Relaxed structures: I4/mmm XeF2(101) on Pm-3m BaSnO3(100)

2 cells of XeF2(101) on 2 of BaSnO3(100), with [010] along [010]; the film is strained by +1.3% and +0.3% in the plane and −1.8% along its normal. The learned potential PET-MAD placed the film on the substrate, for up to three pairs of terminations. DFT then relaxed up to 6 Å on each side of the interface, with the rest of the substrate held and the rest of the film rigid, and the same atoms of each slab alone.

The interface (10 Ba, 24 F, 30 O, 10 Sn and 12 Xe atoms), relaxed in r2SCAN+rVV10:
86
Lattice="4.1233 0 0 0 8.2465 0 0 0 53.76" pbc="T T F"
O 2.059 2.06 6.556
O 2.059 6.183 6.556
Ba 0.001 4.122 6.68
Ba 0.001 8.245 6.68
O 0 2.06 8.616
Sn 2.061 2.059 8.595
O 2.062 4.122 8.616
O 0 6.183 8.616
Sn 2.061 6.183 8.595
O 2.062 8.245 8.616
O 2.061 2.062 10.665
Ba 4.121 4.12 10.694
O 2.061 6.185 10.665
Ba 4.121 8.244 10.694
O 2.062 0 12.729
O 0 2.062 12.729
Sn 2.062 2.062 12.729
O 2.062 4.123 12.729
O 0 6.185 12.729
Sn 2.062 6.185 12.729
Ba 0 0 14.79
O 2.062 2.062 14.79
Ba 0 4.123 14.79
O 2.062 6.185 14.79
O 2.062 0 16.852
O 0 2.062 16.852
Sn 2.062 2.062 16.852
O 2.062 4.123 16.852
O 0 6.185 16.852
Sn 2.062 6.185 16.852
Ba 0 0 18.913
O 2.062 2.062 18.913
Ba 0 4.123 18.913
O 2.062 6.185 18.913
O 2.061 0.001 20.977
Sn 2.059 2.063 20.968
O 4.12 2.063 20.97
O 2.062 4.125 20.977
O 0.003 6.186 20.97
Sn 2.064 6.186 20.968
O 2.045 2.065 23.026
O 2.079 6.188 23.026
Ba 4.123 0.003 23.077
Ba 0.001 4.126 23.077
O 4.098 2.058 25.048
O 0.025 6.18 25.047
O 2.054 0.002 25.123
Sn 2.043 2.067 25.052
O 2.07 4.125 25.125
Sn 2.08 6.191 25.052
F 1.732 2.023 27.257
F 2.397 6.142 27.255
Xe 1.072 0.287 28.224
Xe 3.094 4.41 28.207
F 3.608 2.784 29.262
F 0.582 6.905 29.285
F 3.04 0.25 30.917
F 1.122 4.375 30.918
Xe 1.084 2.635 31.935
Xe 3.078 6.757 31.935
F 1.05 0.897 32.955
F 3.112 5.02 32.955
F 3.114 2.454 34.511
F 1.052 6.578 34.511
Xe 3.108 0.663 35.468
Xe 1.047 4.786 35.468
F 1.05 3 36.439
F 3.112 7.124 36.439
F 1.052 0.435 37.995
F 3.114 4.558 37.995
Xe 3.108 2.766 38.952
Xe 1.047 6.89 38.952
F 3.112 0.981 39.923
F 1.05 5.104 39.923
F 1.052 2.538 41.478
F 3.114 6.662 41.478
Xe 1.046 0.803 42.519
Xe 3.108 4.926 42.519
F 3.106 3.195 43.577
F 1.045 7.318 43.577
F 3.117 0.691 45.089
F 1.055 4.814 45.089
Xe 1.048 3.067 46.123
Xe 3.11 7.19 46.123
F 1.051 1.346 47.18
F 3.113 5.469 47.18

The strained slab of I4/mmm XeF2(101) alone (24 F and 12 Xe atoms), relaxed in r2SCAN+rVV10:
36
Lattice="4.1233 0 0 0 8.2465 0 0 0 33.6" pbc="T T F"
F 1.036 2.141 6.879
F 3.098 6.265 6.88
Xe 1.037 0.407 7.887
Xe 3.1 4.531 7.888
F 3.102 2.789 8.906
F 1.039 6.912 8.905
F 3.109 0.228 10.456
F 1.048 4.353 10.46
Xe 1.048 2.626 11.499
Xe 3.113 6.749 11.497
F 1.053 0.901 12.538
F 3.114 5.024 12.538
F 3.116 2.459 14.094
F 1.055 6.582 14.094
Xe 3.111 0.667 15.052
Xe 1.049 4.79 15.052
F 1.053 3.005 16.022
F 3.114 7.128 16.022
F 1.055 0.439 17.578
F 3.116 4.563 17.578
Xe 3.111 2.771 18.535
Xe 1.049 6.894 18.535
F 3.114 0.985 19.506
F 1.053 5.108 19.506
F 1.055 2.543 21.061
F 3.116 6.666 21.061
Xe 1.049 0.807 22.102
Xe 3.11 4.931 22.102
F 3.109 3.199 23.16
F 1.047 7.323 23.16
F 3.119 0.695 24.672
F 1.058 4.818 24.672
Xe 1.051 3.071 25.706
Xe 3.112 7.194 25.706
F 1.053 1.35 26.763
F 3.115 5.474 26.763

The interface (10 Ba, 24 F, 30 O, 10 Sn and 12 Xe atoms), relaxed in r2SCAN+rVV10:
86
Lattice="4.1233 0 0 0 8.2465 0 0 0 53.76" pbc="T T F"
Sn 2.06 2.06 6.546
O 4.122 2.059 6.527
O 2.064 4.122 6.527
Sn 2.06 6.184 6.546
O 4.122 6.182 6.527
O 2.064 8.245 6.527
Ba 4.122 4.12 8.518
Ba 4.122 8.243 8.518
O 2.062 2.061 8.572
O 2.062 6.184 8.572
O 0.001 2.061 10.628
Sn 2.062 2.06 10.634
O 2.064 4.122 10.629
O 0.001 6.184 10.628
Sn 2.062 6.183 10.634
O 2.064 8.245 10.629
Ba 0 0 12.688
O 2.062 2.062 12.688
Ba 0 4.123 12.688
O 2.062 6.185 12.688
O 2.062 0 14.75
O 0 2.062 14.75
Sn 2.062 2.062 14.75
O 2.062 4.123 14.75
O 0 6.185 14.75
Sn 2.062 6.185 14.75
Ba 0 0 16.812
O 2.062 2.062 16.812
Ba 0 4.123 16.812
O 2.062 6.185 16.812
O 2.062 0 18.873
O 0 2.062 18.873
Sn 2.062 2.062 18.873
O 2.062 4.123 18.873
O 0 6.185 18.873
Sn 2.062 6.185 18.873
Ba 0 0.004 20.914
O 2.062 2.078 20.932
Ba 0 4.128 20.923
O 2.062 6.177 20.932
O 2.062 0.009 22.942
O 0 2.086 22.98
Sn 2.062 2.076 23.006
O 2.062 4.132 23.011
O 0 6.181 22.981
Sn 2.062 6.19 23.008
Ba 0 0.021 24.897
O 2.062 2.025 25.043
Ba 0.002 4.148 24.99
O 2.062 6.221 25.046
F 2.077 4.048 27.229
F 0.024 8.222 27.6
Xe 2.081 2.265 28.293
Xe 0.024 6.376 28.49
F 2.084 0.565 29.418
F 0.022 4.563 29.37
F 0.024 2.054 30.948
F 2.084 6.156 30.931
Xe 0.026 0.312 31.964
Xe 2.084 4.42 31.964
F 2.086 2.69 32.986
F 0.024 6.813 32.986
F 2.088 0.124 34.541
F 0.026 4.247 34.541
Xe 0.021 2.456 35.499
Xe 2.082 6.579 35.499
F 0.024 0.67 36.469
F 2.086 4.793 36.469
F 2.088 2.228 38.025
F 0.026 6.351 38.025
Xe 2.082 0.436 38.983
Xe 0.021 4.559 38.983
F 0.024 2.774 39.953
F 2.086 6.897 39.953
F 0.026 0.208 41.509
F 2.088 4.331 41.509
Xe 2.082 2.596 42.55
Xe 0.02 6.719 42.55
F 2.08 0.865 43.608
F 0.019 4.988 43.608
F 0.029 2.483 45.12
F 2.091 6.607 45.12
Xe 0.022 0.736 46.153
Xe 2.084 4.859 46.153
F 2.087 3.139 47.21
F 0.025 7.262 47.21
